Relaxed structures from a DFT study of an adlayer of ScCp on Sc/Si-terminated ScSi(010) (axes c < a < b)

They can include metastable forms and reference structures, such as a clean host or a free molecule. Learned potentials proposed many of the starting structures, and made any amorphous part.

A slab (C25H25Sc37Si32), relaxed in rev-vdW-DF2 with the first 32 atoms held:
119
Lattice="10.8048 0 0 -0.896 10.7675 0 0 0 27.5" pbc="T T F"
Sc 0.619 0.673 6
Sc 6.022 0.673 6
Sc 3.096 3.365 6
Sc 8.499 3.365 6
Sc 0.171 6.057 6
Sc 5.574 6.057 6
Sc 2.648 8.749 6
Sc 8.051 8.749 6
Si 3.321 0.673 6.562
Si 8.723 0.673 6.562
Si 0.395 3.365 6.562
Si 5.798 3.365 6.562
Si 2.873 6.057 6.562
Si 8.275 6.057 6.562
Si -0.053 8.749 6.562
Si 5.35 8.749 6.562
Si 4.559 2.019 8.182
Si 9.961 2.019 8.182
Si 1.634 4.711 8.182
Si 7.036 4.711 8.182
Si 4.111 7.403 8.182
Si 9.514 7.403 8.182
Si 1.186 10.095 8.182
Si 6.588 10.095 8.182
Sc 1.858 2.019 8.744
Sc 7.26 2.019 8.744
Sc 4.335 4.711 8.744
Sc 9.738 4.711 8.744
Sc 1.41 7.403 8.744
Sc 6.812 7.403 8.744
Sc 3.887 10.095 8.744
Sc 9.289 10.095 8.744
Sc 4.552 2.021 10.939
Sc 9.956 2.016 10.943
Sc 1.623 4.7 10.943
Sc 7.037 4.711 10.923
Sc 4.113 7.396 10.92
Sc 9.519 7.406 10.934
Sc 1.172 10.095 10.935
Sc 6.587 10.109 10.927
Si 1.845 2.028 11.523
Si 7.257 2.032 11.508
Si 4.333 4.689 11.516
Si 9.724 4.699 11.504
Si 1.407 7.406 11.498
Si 6.823 7.401 11.463
Si 3.873 10.092 11.469
Si 9.285 10.091 11.51
Si 0.623 0.653 13.122
Si 6.009 0.695 13.089
Si 0.142 6.05 13.115
Si 5.582 6.053 13.089
Si 8.084 8.737 13.143
Si 2.643 8.753 13.136
Si 3.058 3.379 13.215
Si 8.489 3.351 13.159
Sc 3.34 0.653 13.63
Sc 2.873 6.071 13.593
Sc 8.251 6.072 13.616
Sc 5.38 8.763 13.585
Sc 8.66 0.609 13.661
Sc 0.381 3.367 13.674
Sc 5.772 3.379 13.713
Sc -0.036 8.727 13.68
H 1.877 5.516 15.308
H 10.187 0.795 15.442
H 2.748 1.441 15.483
H 8.858 5.21 15.548
Sc 5.885 0.307 15.754
H 10.252 2.896 15.811
Sc 5.656 6.333 15.754
Sc 3.196 8.495 15.817
Sc 7.502 8.942 15.774
C 3.778 1.164 15.903
C 2.287 6.422 15.908
H 4.958 3.16 16.02
Sc 2.647 3.603 16.031
C 7.956 5.455 16.144
H 0.254 7.409 16.065
C 9.628 0.22 16.191
H 7.013 3.436 16.223
H 7.769 1.423 16.46
C 4.626 2.22 16.51
C 0.308 3.082 16.476
C 1.269 7.309 16.472
C 7.046 4.46 16.605
C 8.314 0.487 16.687
C 3.828 0.028 16.863
H 1.138 1.031 16.878
C 3.38 6.374 16.902
H -0.469 9.592 16.894
H 0.032 5.249 16.964
H 4.049 5.485 17.016
C 7.82 6.597 16.998
C 9.319 9.977 17
H 2.057 10.129 16.971
C 1.099 2.082 17.13
H 8.585 7.379 17.075
C 0.517 4.303 17.181
C 5.165 1.703 17.747
C 6.372 4.98 17.748
C 1.706 7.72 17.766
C 7.212 10.405 17.826
C 4.638 0.438 17.986
C 6.846 6.287 17.993
C 2.969 7.18 18.032
C 8.383 9.631 18.009
C 1.824 2.699 18.173
C 1.466 4.074 18.201
H 5.61 4.466 18.332
H 5.886 2.215 18.384
H 1.17 8.403 18.427
H 6.333 10.391 18.464
H 2.537 2.202 18.828
H 6.51 6.955 18.785
H 8.536 8.899 18.801
H 1.85 4.828 18.884
H 3.567 7.364 18.924
H 3.96 10.583 18.855

A slab (C25H25Sc37Si32), relaxed in rev-vdW-DF2 with the first 32 atoms held:
119
Lattice="10.8048 0 0 -0.896 10.7675 0 0 0 27.5" pbc="T T F"
Sc 0.619 0.673 6
Sc 6.022 0.673 6
Sc 3.096 3.365 6
Sc 8.499 3.365 6
Sc 0.171 6.057 6
Sc 5.574 6.057 6
Sc 2.648 8.749 6
Sc 8.051 8.749 6
Si 3.321 0.673 6.562
Si 8.723 0.673 6.562
Si 0.395 3.365 6.562
Si 5.798 3.365 6.562
Si 2.873 6.057 6.562
Si 8.275 6.057 6.562
Si -0.053 8.749 6.562
Si 5.35 8.749 6.562
Si 4.559 2.019 8.182
Si 9.961 2.019 8.182
Si 1.634 4.711 8.182
Si 7.036 4.711 8.182
Si 4.111 7.403 8.182
Si 9.514 7.403 8.182
Si 1.186 10.095 8.182
Si 6.588 10.095 8.182
Sc 1.858 2.019 8.744
Sc 7.26 2.019 8.744
Sc 4.335 4.711 8.744
Sc 9.738 4.711 8.744
Sc 1.41 7.403 8.744
Sc 6.812 7.403 8.744
Sc 3.887 10.095 8.744
Sc 9.289 10.095 8.744
Sc 4.548 2.01 10.943
Sc 9.962 2.007 10.935
Sc 1.635 4.706 10.939
Sc 7.029 4.715 10.92
Sc 4.111 7.407 10.922
Sc 9.527 7.405 10.926
Sc 1.183 10.092 10.943
Sc 6.59 10.103 10.934
Si 1.867 2.009 11.523
Si 7.263 2.019 11.499
Si 4.313 4.71 11.515
Si 9.736 4.699 11.469
Si 1.423 7.403 11.508
Si 6.809 7.415 11.463
Si 3.875 10.084 11.503
Si 9.286 10.092 11.509
Si 6.017 0.647 13.115
Si 0.598 0.679 13.123
Si 8.502 3.363 13.136
Si 0.194 6.05 13.089
Si 5.568 6.068 13.088
Si 8.035 8.783 13.142
Si 3.112 3.332 13.215
Si 2.634 8.742 13.158
Sc 0.373 3.386 13.632
Sc 5.81 3.37 13.593
Sc 8.285 6.091 13.585
Sc 5.366 8.73 13.615
Sc 3.323 0.663 13.675
Sc 8.7 0.691 13.68
Sc 2.888 6.036 13.71
Sc -0.112 8.685 13.659
H 5.336 2.337 15.309
H -0.048 10.216 15.441
H 1.201 2.863 15.489
H 4.442 9.261 15.542
Sc 8.199 3.897 15.818
Sc -0.184 5.897 15.754
Sc 5.838 6.168 15.753
Sc 8.286 8.223 15.773
H 2.034 10.464 15.813
C 6.207 2.82 15.908
C 0.841 3.868 15.906
Sc 3.366 2.943 16.032
H 2.732 5.209 16.019
H 7.358 0.875 16.062
C 4.767 8.386 16.141
H 2.838 7.274 16.233
C -0.581 9.617 16.19
C 3.044 0.57 16.478
C 7.175 1.878 16.47
C 1.827 4.798 16.513
H 0.766 7.863 16.477
C 3.857 7.396 16.61
C -0.211 8.332 16.696
H 9.595 0.339 16.876
H 0.931 1.225 16.878
C -0.294 3.827 16.866
C 6.068 3.903 16.904
H 5.226 0.476 16.968
H 9.92 2.899 16.978
H 5.129 4.499 17.019
C 5.921 8.352 16.988
C 9.165 10.126 16.991
C 1.981 1.274 17.131
H 6.634 9.182 17.057
C 4.243 0.88 17.184
C 1.268 5.296 17.748
C 7.549 2.346 17.765
C 4.439 6.773 17.753
C 9.757 8.065 17.832
C 6.906 3.559 18.033
C 0.049 4.67 17.989
C 5.702 7.359 17.988
C 8.89 9.171 18.004
C 3.935 1.806 18.204
C 2.534 2.047 18.175
H 3.995 5.973 18.343
H 8.274 1.866 18.425
H 1.72 6.056 18.384
H 9.81 7.191 18.475
H 1.979 2.716 18.83
H 6.401 7.084 18.777
H 8.145 9.27 18.792
H 4.653 2.252 18.888
H 7.042 4.169 18.926
H 10.217 4.838 18.858

A slab (C30H30Sc38Si32), relaxed in rev-vdW-DF2 with the first 32 atoms held:
130
Lattice="10.8048 0 0 -0.896 10.7675 0 0 0 27.5" pbc="T T F"
Sc 0.619 0.673 6
Sc 6.022 0.673 6
Sc 3.096 3.365 6
Sc 8.499 3.365 6
Sc 0.171 6.057 6
Sc 5.574 6.057 6
Sc 2.648 8.749 6
Sc 8.051 8.749 6
Si 3.321 0.673 6.562
Si 8.723 0.673 6.562
Si 0.395 3.365 6.562
Si 5.798 3.365 6.562
Si 2.873 6.057 6.562
Si 8.275 6.057 6.562
Si -0.053 8.749 6.562
Si 5.35 8.749 6.562
Si 4.559 2.019 8.182
Si 9.961 2.019 8.182
Si 1.634 4.711 8.182
Si 7.036 4.711 8.182
Si 4.111 7.403 8.182
Si 9.514 7.403 8.182
Si 1.186 10.095 8.182
Si 6.588 10.095 8.182
Sc 1.858 2.019 8.744
Sc 7.26 2.019 8.744
Sc 4.335 4.711 8.744
Sc 9.738 4.711 8.744
Sc 1.41 7.403 8.744
Sc 6.812 7.403 8.744
Sc 3.887 10.095 8.744
Sc 9.289 10.095 8.744
Sc 4.524 2.008 10.938
Sc 9.933 2.013 10.938
Sc 1.633 4.719 10.912
Sc 7.043 4.691 10.931
Sc 4.152 7.408 10.932
Sc 9.532 7.401 10.915
Sc 1.191 10.13 10.939
Sc 6.583 10.062 10.957
Si 1.446 7.431 11.444
Si 1.807 2.032 11.508
Si 7.224 1.996 11.479
Si 4.343 4.697 11.472
Si 9.733 4.704 11.533
Si 6.858 7.368 11.51
Si 3.882 10.098 11.529
Si 9.304 10.097 11.505
Si 0.22 6.113 13.031
Si 8.445 3.308 13.081
Si 3.03 3.381 13.063
Si 5.625 6.013 13.1
Si 6.017 0.655 13.159
Si 0.596 0.752 13.167
Si 2.651 8.749 13.164
Si 8.09 8.694 13.151
Sc 8.671 0.612 13.626
Sc 2.936 6.089 13.58
Sc 5.329 8.674 13.646
Sc -0.006 8.767 13.581
Sc 3.325 0.731 13.706
Sc 5.714 3.347 13.69
Sc 8.36 5.987 13.797
Sc 0.286 3.524 13.871
H 9.668 4.933 14.894
H 0.826 10.011 15.242
H 7.503 4.422 15.301
H 9.52 0.189 15.475
H 0.742 7.224 15.534
H 4.061 0.439 15.665
Sc 2.929 3.641 15.722
H 6.926 7.218 15.703
H 5.986 2.547 15.771
Sc 5.129 6.059 15.812
Sc 8.784 8.627 15.836
Sc 6.232 0.265 15.916
C 8.472 0.235 15.956
Sc 2.847 8.214 16.013
C 0.25 9.413 15.985
C 3.923 1.525 16.069
C 4.967 2.562 16.229
C 0.72 3.845 16.168
C 7.226 5.014 16.21
H 6.501 9.077 16.243
C 7.57 6.488 16.34
C 0.374 7.994 16.254
H 8.328 2.424 16.389
H 10.283 2.029 16.459
C 8.122 1.418 16.724
Sc 9.533 5.231 16.826
C 7.16 9.834 16.818
C -0.11 2.936 16.888
H 1.746 5.686 16.935
C -0.436 9.998 17.101
H 0.234 0.287 17.22
C 3.057 1.673 17.219
C 1.094 4.834 17.15
H 2.181 1.058 17.405
C 4.64 3.324 17.421
C 7.51 4.411 17.526
C -0.358 7.738 17.461
H 5.714 8.02 17.674
H 7.325 3.383 17.788
C 7.692 6.679 17.803
C 4.638 8.081 17.785
H 5.282 4.058 17.9
C 3.864 9.281 17.941
C 7.567 1.033 17.968
C 3.491 2.743 18.009
C 10.004 8.976 17.991
H 4.236 10.307 17.982
C 6.632 10.405 18.039
H -0.325 6.833 18.077
C 3.79 6.98 18.091
C -0.279 3.35 18.23
H 4.085 5.936 18.213
H 7.816 7.642 18.289
C 0.488 4.527 18.41
C 2.573 8.906 18.384
C 7.673 5.449 18.466
C 2.523 7.503 18.468
H 1.756 9.588 18.611
H 7.192 1.694 18.751
H 1.679 6.919 18.81
H 2.982 3.112 18.899
H 9.464 9.112 18.927
H 6.228 9.842 18.876
H 9.936 2.839 18.991
H 0.617 5.059 19.353
H 7.795 5.316 19.541

A slab (C30H30Sc38Si32), relaxed in rev-vdW-DF2 with the first 32 atoms held:
130
Lattice="10.8048 0 0 -0.896 10.7675 0 0 0 27.5" pbc="T T F"
Sc 0.619 0.673 6
Sc 6.022 0.673 6
Sc 3.096 3.365 6
Sc 8.499 3.365 6
Sc 0.171 6.057 6
Sc 5.574 6.057 6
Sc 2.648 8.749 6
Sc 8.051 8.749 6
Si 3.321 0.673 6.562
Si 8.723 0.673 6.562
Si 0.395 3.365 6.562
Si 5.798 3.365 6.562
Si 2.873 6.057 6.562
Si 8.275 6.057 6.562
Si -0.053 8.749 6.562
Si 5.35 8.749 6.562
Si 4.559 2.019 8.182
Si 9.961 2.019 8.182
Si 1.634 4.711 8.182
Si 7.036 4.711 8.182
Si 4.111 7.403 8.182
Si 9.514 7.403 8.182
Si 1.186 10.095 8.182
Si 6.588 10.095 8.182
Sc 1.858 2.019 8.744
Sc 7.26 2.019 8.744
Sc 4.335 4.711 8.744
Sc 9.738 4.711 8.744
Sc 1.41 7.403 8.744
Sc 6.812 7.403 8.744
Sc 3.887 10.095 8.744
Sc 9.289 10.095 8.744
Sc 4.564 2.031 10.922
Sc 9.963 2.029 10.926
Sc 1.648 4.709 10.934
Sc 7.031 4.718 10.939
Sc 4.109 7.424 10.939
Sc 9.514 7.417 10.93
Sc 1.199 10.084 10.938
Sc 6.583 10.098 10.949
Si 1.856 2.005 11.499
Si 7.244 2.032 11.504
Si 4.341 4.727 11.493
Si 9.762 4.716 11.474
Si 1.403 7.396 11.524
Si 6.792 7.425 11.509
Si 3.894 10.112 11.499
Si 9.312 10.096 11.5
Si 3.111 3.348 13.071
Si 8.502 3.399 13.101
Si 2.654 8.743 13.107
Si 8.07 8.777 13.147
Si 0.65 0.646 13.174
Si 6.002 0.668 13.209
Si 0.189 6.03 13.172
Si 5.538 6.05 13.205
Sc 8.72 0.709 13.527
Sc 8.251 6.112 13.496
Sc 3.363 0.682 13.592
Sc 5.783 3.374 13.621
Sc 2.912 6.056 13.629
Sc 5.345 8.758 13.648
Sc 0.432 3.32 13.682
Sc -0.034 8.712 13.729
H 7.016 6.627 14.946
H 7.521 1.009 15.012
H 1.655 3.112 15.513
H 2.373 5.087 15.459
H 3.144 0.521 15.811
Sc 9.075 3.297 15.818
H 7.21 4.444 15.783
Sc 10.044 6.017 15.781
H 3.26 8.721 15.756
Sc 10.616 0.717 15.876
C 8.264 1.14 15.904
H 4.01 3.022 15.884
C 7.706 6.579 15.876
H 6.968 9.785 15.949
H 1.235 7.716 16.032
C 0.763 2.922 16.149
Sc 8.795 8.618 16.06
C 3.198 5.092 16.196
Sc 5.56 5.722 16.261
Sc 6.201 0.217 16.442
H 0.874 10.236 16.359
C 3.841 0.048 16.515
C 3.961 3.922 16.501
C 7.886 5.193 16.465
C 0.291 8.085 16.463
C 3.423 9.469 16.529
H 6.754 2.711 16.598
C 7.626 10.578 16.592
H 6.261 8.159 16.664
C 0.108 9.526 16.672
C 0.127 4.154 16.754
C 7.574 2.037 16.928
H 0.853 5.004 16.872
C 7.05 7.435 16.952
C 1 1.959 17.274
C 3.267 5.968 17.317
H 2.765 6.928 17.414
H 1.93 1.424 17.47
C -0.446 7.435 17.572
C 4.182 0.656 17.761
C 4.542 4.115 17.782
C 4.079 9.274 17.778
C 7.415 5.32 17.858
C -0.652 9.699 17.884
C 8.055 0.018 17.979
H -0.26 6.435 17.989
H 3.937 1.669 18.064
C 10.43 3.664 18.065
C 6.93 6.598 18.114
H 4.564 8.358 18.105
C 7.508 1.289 18.152
H 5.191 3.419 18.308
C 4.105 5.376 18.281
H 9.882 10.651 18.335
C 0.192 2.439 18.353
C 9.779 8.455 18.382
C 3.972 10.462 18.532
H 7.446 4.506 18.582
H 9.813 4.244 18.753
H 7.226 10.024 18.757
H 7.087 1.666 19.084
H 6.524 6.93 19.071
H 4.372 5.81 19.242
H 0.068 1.919 19.307
H 9.168 8.273 19.264
H 4.386 10.626 19.524

A slab (C30H30Sc38Si32), relaxed in rev-vdW-DF2 with the first 32 atoms held:
130
Lattice="10.8048 0 0 -0.896 10.7675 0 0 0 27.5" pbc="T T F"
Sc 0.619 0.673 6
Sc 6.022 0.673 6
Sc 3.096 3.365 6
Sc 8.499 3.365 6
Sc 0.171 6.057 6
Sc 5.574 6.057 6
Sc 2.648 8.749 6
Sc 8.051 8.749 6
Si 3.321 0.673 6.562
Si 8.723 0.673 6.562
Si 0.395 3.365 6.562
Si 5.798 3.365 6.562
Si 2.873 6.057 6.562
Si 8.275 6.057 6.562
Si -0.053 8.749 6.562
Si 5.35 8.749 6.562
Si 4.559 2.019 8.182
Si 9.961 2.019 8.182
Si 1.634 4.711 8.182
Si 7.036 4.711 8.182
Si 4.111 7.403 8.182
Si 9.514 7.403 8.182
Si 1.186 10.095 8.182
Si 6.588 10.095 8.182
Sc 1.858 2.019 8.744
Sc 7.26 2.019 8.744
Sc 4.335 4.711 8.744
Sc 9.738 4.711 8.744
Sc 1.41 7.403 8.744
Sc 6.812 7.403 8.744
Sc 3.887 10.095 8.744
Sc 9.289 10.095 8.744
Sc 4.539 2.015 10.932
Sc 9.935 2.018 10.927
Sc 1.635 4.727 10.907
Sc 7.05 4.699 10.932
Sc 4.149 7.418 10.938
Sc 9.533 7.404 10.923
Sc 1.195 10.117 10.937
Sc 6.588 10.069 10.96
Si 1.822 2.03 11.488
Si 7.239 2.011 11.495
Si 4.355 4.711 11.466
Si 9.733 4.717 11.515
Si 1.438 7.426 11.466
Si 6.86 7.377 11.535
Si 3.885 10.105 11.525
Si 9.304 10.094 11.495
Si 3.047 3.392 13.04
Si 0.6 0.731 13.133
Si 6.021 0.657 13.149
Si 8.471 3.355 13.113
Si 5.624 6.009 13.121
Si 0.201 6.088 13.078
Si 8.094 8.719 13.179
Si 2.656 8.765 13.169
Sc 8.678 0.644 13.608
Sc 2.939 6.101 13.563
Sc -0.006 8.766 13.598
Sc 3.312 0.759 13.683
Sc 5.71 3.344 13.678
Sc 0.362 3.434 13.682
Sc 5.339 8.689 13.666
Sc 8.334 6.035 13.792
H 0.776 10.129 15.209
H -0.336 4.678 15.254
H 9.498 0.549 15.515
H 7.708 4.371 15.515
H 0.696 7.349 15.493
H 4.082 0.637 15.64
H 6.859 7.128 15.62
Sc 2.789 3.723 15.732
H 6.042 2.628 15.757
Sc 5.141 5.8 15.831
Sc 6.222 0.379 15.878
Sc 8.777 8.639 15.886
C 8.464 0.481 15.983
C 0.474 4.096 16.026
Sc 2.83 8.203 15.986
C 0.235 9.525 15.971
C 3.954 1.698 16.052
C 4.961 2.812 16.058
H 6.59 9.259 16.105
C 7.547 6.511 16.331
C 0.41 8.115 16.26
C 7.357 5.011 16.356
H 10.048 2.286 16.532
H 8.154 2.628 16.51
H 1.73 5.857 16.711
C 8.002 1.599 16.787
C 7.221 10.01 16.77
C -0.218 3.147 16.898
C 1.102 5.011 17
Sc 9.574 5.463 17.049
C -0.435 10.112 17.093
H 0.224 0.401 17.197
C 3.173 1.835 17.267
C 4.65 3.606 17.263
H 2.35 1.176 17.539
C -0.348 7.842 17.464
H 5.701 8.146 17.508
C 4.642 8.192 17.71
H 5.367 4.262 17.761
C 7.601 4.577 17.755
C 7.622 6.875 17.764
C 3.848 9.372 17.861
H 4.187 10.411 17.869
C 7.421 1.118 17.981
C 3.594 2.957 17.975
C 10.024 9.096 17.991
C 6.598 10.486 17.985
H 7.495 3.571 18.134
C 3.833 7.078 18.056
H 7.664 7.893 18.148
C -0.095 3.503 18.249
H 4.155 6.043 18.186
H -0.205 6.996 18.164
C 0.695 4.67 18.34
C 2.574 8.977 18.336
C 2.563 7.575 18.45
C 7.661 5.727 18.569
H 1.746 9.642 18.57
H 6.95 1.716 18.763
H 1.739 6.981 18.821
H 6.197 9.858 18.776
H 3.146 3.323 18.898
H 9.49 9.234 18.931
H 10.273 2.957 19.086
H 1.057 5.114 19.264
H 7.735 5.73 19.656

A slab (C30H30Sc38Si32), relaxed in rev-vdW-DF2 with the first 32 atoms held:
130
Lattice="10.8048 0 0 -0.896 10.7675 0 0 0 27.5" pbc="T T F"
Sc 0.619 0.673 6
Sc 6.022 0.673 6
Sc 3.096 3.365 6
Sc 8.499 3.365 6
Sc 0.171 6.057 6
Sc 5.574 6.057 6
Sc 2.648 8.749 6
Sc 8.051 8.749 6
Si 3.321 0.673 6.562
Si 8.723 0.673 6.562
Si 0.395 3.365 6.562
Si 5.798 3.365 6.562
Si 2.873 6.057 6.562
Si 8.275 6.057 6.562
Si -0.053 8.749 6.562
Si 5.35 8.749 6.562
Si 4.559 2.019 8.182
Si 9.961 2.019 8.182
Si 1.634 4.711 8.182
Si 7.036 4.711 8.182
Si 4.111 7.403 8.182
Si 9.514 7.403 8.182
Si 1.186 10.095 8.182
Si 6.588 10.095 8.182
Sc 1.858 2.019 8.744
Sc 7.26 2.019 8.744
Sc 4.335 4.711 8.744
Sc 9.738 4.711 8.744
Sc 1.41 7.403 8.744
Sc 6.812 7.403 8.744
Sc 3.887 10.095 8.744
Sc 9.289 10.095 8.744
Sc 4.563 2.011 10.926
Sc 9.971 2.01 10.925
Sc 1.641 4.71 10.938
Sc 7.03 4.714 10.938
Sc 4.105 7.399 10.94
Sc 9.52 7.394 10.921
Sc 1.181 10.085 10.949
Sc 6.572 10.099 10.927
Si 1.871 2.002 11.507
Si 7.263 2.031 11.488
Si 4.323 4.7 11.495
Si 9.744 4.7 11.483
Si 1.419 7.399 11.524
Si 6.803 7.416 11.491
Si 3.866 10.073 11.515
Si 9.286 10.092 11.484
Si 0.63 0.651 13.142
Si 6.03 0.665 13.076
Si 0.181 6.032 13.123
Si 5.577 6.063 13.093
Si 8.052 8.782 13.128
Si 3.098 3.34 13.162
Si 8.512 3.385 13.165
Si 2.632 8.726 13.242
Sc 8.679 0.7 13.607
Sc 0.404 3.321 13.574
Sc 5.762 3.33 13.642
Sc 8.248 6.076 13.578
Sc -0.053 8.707 13.609
Sc 3.395 0.688 13.677
Sc 2.928 6.066 13.676
Sc 5.297 8.718 13.662
H 1.472 4.335 15.214
H 0.438 7.458 15.544
H 0.823 10.225 15.48
H 9.368 0.545 15.591
H 8.985 5.951 15.55
H 6.737 7.899 15.674
Sc 6.039 0.738 15.798
Sc 5.615 5.926 15.839
C 8.235 0.599 15.922
H 0.754 1.751 15.932
Sc 9.097 3.772 15.927
C 7.863 5.981 15.854
Sc 8.628 9.241 15.851
Sc 3.541 3.159 16.034
C 0.786 3.997 16.024
H 7.19 2.533 16.116
C -0.017 8.218 16.22
Sc 2.607 8.652 16.157
C 0.268 9.637 16.24
C 7.474 7.338 16.38
C 0.478 2.667 16.458
C 7.999 1.902 16.646
H 6.788 4.166 16.573
H 6.221 9.503 16.562
C 7.489 4.986 16.932
H 0.389 5.973 16.936
C 6.948 10.283 16.908
C 0.247 4.904 16.973
C -0.425 10.199 17.348
C 9.974 7.949 17.368
H 0.479 0.475 17.63
C 10.552 2.783 17.668
H 4.839 6.996 17.744
H 9.613 6.978 17.686
C 6.988 7.112 17.736
C 3.96 7.611 17.897
C 7.715 1.537 18.047
C 4.429 1.866 18.041
C 10.418 4.159 17.988
C 9.729 9.161 18.043
H 4.915 0.892 18.054
C 5.08 3.118 18.109
H 6.146 3.273 18.09
C 7.016 5.77 18.06
H 2.302 6.122 18.081
C 7.615 0.182 18.189
C 3.038 2.092 18.239
C 2.652 7.144 18.178
C 4.004 9.003 18.174
H 4.881 9.634 18.15
H 2.266 1.33 18.269
H 10.145 1.966 18.257
C 4.104 4.121 18.31
C 2.843 3.475 18.418
H 6.665 7.905 18.412
H 4.297 5.167 18.524
H 1.894 3.957 18.623
C 1.904 8.242 18.646
C 2.719 9.391 18.622
H 7.648 2.242 18.877
H 9.908 4.564 18.861
H 9.128 9.277 18.943
H 2.42 10.382 18.945
H 6.682 5.357 19.014
H 0.874 8.212 18.973
H 6.523 10.442 19.137
